Relaxed structures: P63/mmc Zn(0001) on Cmcm Hf3AlN(001)

20 cells of Zn(0001) on 6 of Hf3AlN(001), with [11-20] along [510]; the film is strained by −1.6% and −4.9% in the plane and +7.0% along its normal. The learned potential PET-MAD placed the film on the substrate, for up to three pairs of terminations. DFT then relaxed up to 6 Å on each side of the interface, with the rest of the substrate held and the rest of the film rigid, and the same atoms of each slab alone.

The interface (Al18Hf54N18Zn100), relaxed in r2SCAN+rVV10:
190
Lattice="8.237 5.6627 0 -3.2948 11.3254 0 0 0 38.4" pbc="T T F"
Al 0.001 2.787 7.212
Al 3.296 2.787 7.212
Al -1.646 8.45 7.212
Al 1.649 8.45 7.212
Al 4.944 8.45 7.212
Al 3.296 14.112 7.212
Hf 1.646 5.165 7.453
Hf 4.941 5.165 7.453
Hf -0.001 10.828 7.453
Hf 3.294 10.828 7.453
Hf 6.588 10.828 7.453
Hf 4.941 16.491 7.453
Hf 1.646 1.46 9.177
Hf -0.001 7.123 9.177
Hf 3.294 7.123 9.177
Hf 6.588 7.123 9.177
Hf 1.646 12.785 9.177
Hf 4.941 12.785 9.177
N 1.647 5.649 9.581
N 4.941 5.649 9.581
N -0.001 11.312 9.581
N 3.294 11.312 9.581
N 6.589 11.312 9.581
N 4.941 16.974 9.581
Hf -0.001 4.194 9.916
Hf 3.294 4.194 9.916
Hf -1.648 9.857 9.916
Hf 1.646 9.857 9.916
Hf 4.941 9.857 9.916
Hf 3.294 15.519 9.916
Hf 0.001 0.471 11.752
Al 1.649 2.783 11.763
Hf -1.647 6.134 11.752
Hf 1.648 6.134 11.752
Hf 4.943 6.134 11.752
Al 0.001 8.445 11.763
Al 3.296 8.445 11.763
Al 6.591 8.445 11.763
Hf 0.001 11.796 11.752
Hf 3.295 11.796 11.752
Al 1.649 14.108 11.763
Al 4.944 14.108 11.763
Hf 0 4.207 13.589
Hf 3.295 4.207 13.589
Hf -1.647 9.87 13.589
Hf 1.647 9.87 13.589
Hf 4.942 9.87 13.589
Hf 3.295 15.532 13.589
N 0 0 13.961
N -1.647 5.663 13.961
N 1.647 5.663 13.961
N 4.942 5.663 13.961
N 0 11.325 13.961
N 3.295 11.325 13.961
Hf 6.582 7.125 14.347
Hf 4.947 12.779 14.33
Hf 1.65 1.466 14.357
Hf -0.005 7.134 14.367
Hf 3.298 7.12 14.35
Hf 1.653 12.788 14.367
Hf -0.001 10.758 16.121
Hf 4.935 16.478 16.119
Al -0.039 2.886 16.152
Al 3.312 2.919 16.175
Hf 1.648 5.175 16.155
Hf 4.958 5.162 16.155
Al 1.674 8.473 16.24
Al 4.942 8.509 16.248
Hf 3.324 10.81 16.153
Hf 6.572 10.861 16.19
Al 3.353 14.166 16.198
Al -1.692 8.48 16.275
Hf 1.656 1.445 17.848
Hf 1.662 12.747 17.893
Hf 6.62 7.138 18.084
Hf 3.29 7.039 18.162
Hf -0.019 7.115 18.168
N 0.002 0.022 18.258
N 1.687 5.595 18.335
N 4.941 5.605 18.321
N 0.011 11.347 18.291
N 3.293 11.275 18.309
Hf 4.924 12.794 18.298
N -1.633 5.626 18.378
Hf 0.087 4.218 18.679
Hf 1.651 9.921 18.74
Hf 3.29 15.601 18.707
Hf -1.663 10.029 18.837
Hf 3.331 4.109 18.933
Hf 4.938 9.871 18.923
Zn 0.187 12.195 20.337
Zn 1.253 2.173 20.478
Zn 2.399 13.592 20.478
Zn 5.095 7.204 20.552
Zn -1.444 8.02 20.646
Zn 2.92 8.475 20.691
Zn -1.296 5.558 20.849
Zn 7.061 8.668 20.775
Zn 7.448 6.125 20.994
Zn 0.867 7.037 21.043
Zn 4.604 14.885 21.037
Zn 3.11 5.884 21.276
Zn 0.412 9.641 21.289
Zn 2.5 11.07 21.298
Zn 4.676 12.324 21.266
Zn 5.39 4.683 21.35
Zn 1.027 4.467 21.458
Zn -1.743 10.969 21.547
Zn 3.347 3.182 21.642
Zn 4.893 9.758 21.728
Zn -0.023 2.019 22.965
Zn 3.842 7.451 23.217
Zn -0.603 7.087 23.4
Zn 1.486 8.493 23.432
Zn 5.357 13.871 23.367
Zn 3.259 12.453 23.457
Zn 1.732 5.992 23.586
Zn 6.123 6.248 23.623
Zn 3.063 14.981 23.62
Zn -0.341 4.546 23.739
Zn 4.034 4.861 23.719
Zn -0.853 9.597 23.713
Zn 1.191 11.04 23.684
Zn 5.608 11.336 23.74
Zn 5.075 16.45 23.706
Zn 1.926 3.389 23.827
Zn 5.943 8.708 23.78
Zn -1.092 12.215 23.752
Zn 1.016 13.566 23.787
Zn 3.503 9.901 23.869
Zn 1.361 2.06 26.08
Zn 3.42 3.476 26.08
Zn 1.114 4.608 26.08
Zn 5.48 4.892 26.08
Zn -1.192 5.741 26.08
Zn 3.173 6.024 26.08
Zn 7.539 6.307 26.08
Zn 0.867 7.157 26.08
Zn 5.233 7.44 26.08
Zn -1.44 8.289 26.08
Zn 2.926 8.572 26.08
Zn 7.292 8.856 26.08
Zn 0.62 9.705 26.08
Zn 4.985 9.988 26.08
Zn -1.687 10.837 26.08
Zn 2.679 11.121 26.08
Zn 0.373 12.253 26.08
Zn 4.738 12.536 26.08
Zn 2.432 13.669 26.08
Zn 4.491 15.084 26.08
Zn -0.093 1.961 28.605
Zn 1.966 3.376 28.605
Zn -0.34 4.509 28.605
Zn 4.025 4.792 28.605
Zn 1.719 5.925 28.605
Zn 6.085 6.208 28.605
Zn -0.587 7.057 28.605
Zn 3.778 7.34 28.605
Zn 1.472 8.473 28.605
Zn 5.838 8.756 28.605
Zn -0.834 9.605 28.605
Zn 3.531 9.888 28.605
Zn 1.225 11.021 28.605
Zn 5.591 11.304 28.605
Zn -1.081 12.153 28.605
Zn 3.284 12.436 28.605
Zn 0.978 13.569 28.605
Zn 5.343 13.852 28.605
Zn 3.037 14.985 28.605
Zn 5.096 16.4 28.605
Zn 1.362 2.059 31.131
Zn 3.422 3.475 31.131
Zn 1.115 4.607 31.131
Zn 5.481 4.89 31.131
Zn -1.191 5.74 31.131
Zn 3.175 6.023 31.131
Zn 7.54 6.306 31.131
Zn 0.868 7.155 31.131
Zn 5.234 7.439 31.131
Zn -1.438 8.288 31.131
Zn 2.927 8.571 31.131
Zn 7.293 8.854 31.131
Zn 0.621 9.704 31.131
Zn 4.987 9.987 31.131
Zn -1.685 10.836 31.131
Zn 2.68 11.119 31.131
Zn 0.374 12.252 31.131
Zn 4.74 12.535 31.131
Zn 2.433 13.667 31.131
Zn 4.492 15.083 31.131

The strained slab of P63/mmc Zn(0001) alone (Zn100), relaxed in r2SCAN+rVV10:
100
Lattice="8.237 5.6627 0 -3.2948 11.3254 0 0 0 24" pbc="T T F"
Zn 1.371 2.1 7.114
Zn -0.935 3.232 7.113
Zn 3.431 3.516 7.112
Zn 1.124 4.649 7.113
Zn 5.49 4.931 7.113
Zn -1.182 5.781 7.113
Zn 3.184 6.064 7.112
Zn 7.549 6.347 7.112
Zn 0.877 7.197 7.114
Zn 5.242 7.48 7.111
Zn -1.429 8.329 7.113
Zn 2.937 8.612 7.111
Zn 0.63 9.745 7.111
Zn 4.996 10.028 7.113
Zn -1.676 10.877 7.114
Zn 2.689 11.161 7.111
Zn 0.383 12.293 7.112
Zn 4.749 12.576 7.112
Zn 2.442 13.709 7.112
Zn 4.501 15.124 7.112
Zn -0.073 2.036 9.56
Zn 1.986 3.452 9.557
Zn -0.32 4.584 9.559
Zn 4.046 4.867 9.556
Zn 1.739 6 9.557
Zn 6.105 6.283 9.556
Zn -0.567 7.132 9.556
Zn 3.799 7.416 9.563
Zn 1.492 8.548 9.556
Zn 5.858 8.831 9.556
Zn -0.814 9.68 9.56
Zn 3.551 9.964 9.552
Zn -3.121 10.813 9.559
Zn 1.245 11.096 9.56
Zn 5.61 11.379 9.561
Zn -1.061 12.229 9.555
Zn 3.304 12.512 9.557
Zn 0.998 13.644 9.559
Zn 5.363 13.927 9.556
Zn 3.057 15.06 9.557
Zn 1.377 2.126 11.989
Zn -0.929 3.258 11.989
Zn 3.436 3.542 11.989
Zn 1.13 4.674 11.989
Zn 5.495 4.957 11.989
Zn -1.177 5.807 11.989
Zn 3.189 6.09 11.989
Zn 7.555 6.373 11.989
Zn 0.883 7.222 11.989
Zn 5.248 7.505 11.989
Zn -1.424 8.355 11.989
Zn 2.942 8.638 11.989
Zn 0.636 9.77 11.989
Zn 5.001 10.054 11.989
Zn -1.671 10.903 11.989
Zn 2.695 11.186 11.989
Zn 0.389 12.319 11.989
Zn 4.754 12.602 11.989
Zn 2.448 13.734 11.989
Zn 4.507 15.15 11.989
Zn -0.077 2.026 14.514
Zn 1.982 3.442 14.514
Zn -0.324 4.574 14.514
Zn 4.041 4.857 14.514
Zn 1.735 5.99 14.514
Zn 6.101 6.273 14.514
Zn -0.571 7.123 14.514
Zn 3.794 7.406 14.514
Zn 1.488 8.538 14.514
Zn 5.854 8.821 14.514
Zn -0.819 9.671 14.514
Zn 3.547 9.954 14.514
Zn -3.125 10.803 14.514
Zn 1.241 11.086 14.514
Zn 5.606 11.37 14.514
Zn -1.066 12.219 14.514
Zn 3.3 12.502 14.514
Zn 0.994 13.635 14.514
Zn 5.359 13.918 14.514
Zn 3.053 15.05 14.514
Zn 1.378 2.125 17.039
Zn -0.928 3.257 17.039
Zn 3.438 3.54 17.039
Zn 1.131 4.673 17.039
Zn 5.497 4.956 17.039
Zn -1.175 5.805 17.039
Zn 3.19 6.088 17.039
Zn 7.556 6.372 17.039
Zn 0.884 7.221 17.039
Zn 5.25 7.504 17.039
Zn -1.422 8.354 17.039
Zn 2.943 8.637 17.039
Zn 0.637 9.769 17.039
Zn 5.003 10.052 17.039
Zn -1.67 10.902 17.039
Zn 2.696 11.185 17.039
Zn 0.39 12.317 17.039
Zn 4.755 12.601 17.039
Zn 2.449 13.733 17.039
Zn 4.508 15.149 17.039

The interface (Al18Hf54N18Zn100), relaxed in r2SCAN+rVV10:
190
Lattice="8.237 5.6627 0 -3.2948 11.3254 0 0 0 38.4" pbc="T T F"
Hf 0.003 4.183 7.328
Hf 3.297 4.183 7.328
Hf -1.645 9.846 7.328
Hf 1.65 9.846 7.328
Hf 4.945 9.846 7.328
Hf 3.298 15.508 7.328
N 1.645 5.598 7.487
N 4.94 5.598 7.487
N -0.002 11.261 7.487
N 3.293 11.261 7.487
N 6.587 11.261 7.487
N 4.94 16.924 7.487
Hf 1.645 1.432 7.934
Hf -0.003 7.094 7.934
Hf 3.292 7.094 7.934
Hf 6.587 7.094 7.934
Hf 1.645 12.757 7.934
Hf 4.94 12.757 7.934
Al 0.007 2.844 9.797
Al 3.301 2.844 9.797
Hf 1.649 5.199 9.817
Hf 4.944 5.199 9.817
Al -1.641 8.507 9.797
Al 1.654 8.507 9.797
Al 4.949 8.507 9.797
Hf 0.002 10.862 9.817
Hf 3.297 10.862 9.817
Hf 6.592 10.862 9.817
Al 3.301 14.17 9.797
Hf 4.944 16.525 9.817
Hf 1.647 1.463 11.668
Hf -0.001 7.125 11.668
Hf 3.294 7.125 11.668
Hf 6.589 7.125 11.668
Hf 1.647 12.788 11.668
Hf 4.942 12.788 11.668
N 0 0 12.018
N -1.647 5.663 12.018
N 1.647 5.663 12.018
N 4.942 5.663 12.018
N 0 11.325 12.018
N 3.295 11.325 12.018
Hf 0 4.207 12.39
Hf 3.295 4.207 12.39
Hf -1.647 9.87 12.39
Hf 1.647 9.87 12.39
Hf 4.942 9.87 12.39
Hf 3.295 15.532 12.39
Hf -0.02 0.469 14.234
Al 1.624 2.819 14.229
Hf -1.625 6.133 14.221
Hf 1.653 6.134 14.245
Al 0.01 8.461 14.237
Hf 0.002 11.836 14.223
Hf 3.292 11.821 14.223
Al 1.655 14.145 14.241
Al 4.95 14.146 14.217
Hf 4.952 6.127 14.257
Al 3.298 8.453 14.254
Al 6.59 8.457 14.267
Hf 3.276 4.2 16.113
Hf -1.65 9.888 16.084
Hf 1.657 9.903 16.106
Hf 4.942 9.865 16.115
Hf 3.331 15.522 16.13
Hf 0 4.199 16.164
N -1.631 5.654 16.426
N 0.004 11.356 16.387
N 3.296 11.35 16.408
N 4.945 5.63 16.506
N 1.656 5.66 16.465
N 4.929 16.959 16.507
Hf 1.578 1.447 16.712
Hf 4.989 12.775 16.668
Hf 0.026 7.141 16.794
Hf 1.656 12.884 16.839
Hf 3.33 7.117 16.856
Hf 6.575 7.092 16.88
Hf 0.065 10.958 18.544
Al 2.94 2.719 18.65
Hf 4.905 4.808 18.622
Al -1.635 8.523 18.563
Al 4.973 8.672 18.649
Hf 3.269 10.994 18.61
Hf 6.56 10.964 18.647
Hf 1.641 5.248 18.685
Al 1.652 8.569 18.67
Al 3.661 14.049 18.683
Al -0.008 2.843 18.784
Hf -3.17 10.894 18.806
Zn 3.499 7.065 19.842
Zn 1.602 13.13 19.822
Zn 6.284 6.685 20
Zn -0.127 7.088 20.11
Zn -0.867 12.265 20.833
Zn 6.218 9.009 20.93
Zn -0.651 9.626 20.889
Zn 5.449 13.98 20.86
Zn 3.153 15.207 20.907
Zn 2.42 3.51 21.018
Zn 0.053 4.587 20.966
Zn 3.859 9.707 21.121
Zn 1.52 10.973 21.104
Zn 3.626 12.347 21.168
Zn 0.054 1.898 21.274
Zn 4.439 5.267 21.42
Zn 1.645 8.459 21.377
Zn 6.04 11.558 21.405
Zn 1.984 6.006 21.542
Zn -2.925 10.785 21.64
Zn 5.549 7.391 22.793
Zn -1.127 8.25 23.015
Zn 2.7 13.737 23.133
Zn 1.725 2.053 23.169
Zn -0.659 3.21 23.445
Zn 3.253 8.57 23.526
Zn 0.886 9.728 23.528
Zn 5.278 9.942 23.485
Zn 0.684 12.283 23.507
Zn 3.732 3.485 23.581
Zn 1.415 4.583 23.612
Zn 5.83 4.918 23.585
Zn 2.965 11.161 23.587
Zn 5.025 12.579 23.57
Zn -0.9 5.758 23.7
Zn 3.544 6.081 23.72
Zn 1.134 7.186 23.714
Zn -1.357 10.83 23.716
Zn 4.796 15.059 23.725
Zn 7.828 6.383 23.774
Zn 0.21 1.998 25.993
Zn 2.269 3.413 25.993
Zn -0.037 4.546 25.993
Zn 4.328 4.829 25.993
Zn 2.022 5.962 25.993
Zn 6.388 6.245 25.993
Zn -0.284 7.094 25.993
Zn 4.081 7.377 25.993
Zn 1.775 8.51 25.993
Zn 6.141 8.793 25.993
Zn -0.531 9.642 25.993
Zn 3.834 9.925 25.993
Zn -2.838 10.775 25.993
Zn 1.528 11.058 25.993
Zn 5.893 11.341 25.993
Zn -0.779 12.19 25.993
Zn 3.587 12.474 25.993
Zn 1.281 13.606 25.993
Zn 5.646 13.889 25.993
Zn 3.34 15.022 25.993
Zn 1.664 2.097 28.518
Zn -0.642 3.23 28.518
Zn 3.723 3.513 28.518
Zn 1.417 4.646 28.518
Zn 5.783 4.929 28.518
Zn -0.89 5.778 28.518
Zn 3.476 6.061 28.518
Zn 7.842 6.344 28.518
Zn 1.17 7.194 28.518
Zn 5.535 7.477 28.518
Zn -1.137 8.326 28.518
Zn 3.229 8.609 28.518
Zn 0.923 9.742 28.518
Zn 5.288 10.025 28.518
Zn -1.384 10.874 28.518
Zn 2.982 11.158 28.518
Zn 0.676 12.29 28.518
Zn 5.041 12.573 28.518
Zn 2.735 13.706 28.518
Zn 4.794 15.121 28.518
Zn 0.209 1.999 31.044
Zn 2.268 3.415 31.044
Zn -0.039 4.547 31.044
Zn 4.327 4.83 31.044
Zn 2.021 5.963 31.044
Zn 6.386 6.246 31.044
Zn -0.286 7.095 31.044
Zn 4.08 7.378 31.044
Zn 1.774 8.511 31.044
Zn 6.139 8.794 31.044
Zn -0.533 9.643 31.044
Zn 3.833 9.927 31.044
Zn -2.839 10.776 31.044
Zn 1.527 11.059 31.044
Zn 5.892 11.342 31.044
Zn -0.78 12.192 31.044
Zn 3.586 12.475 31.044
Zn 1.279 13.607 31.044
Zn 5.645 13.89 31.044
Zn 3.339 15.023 31.044
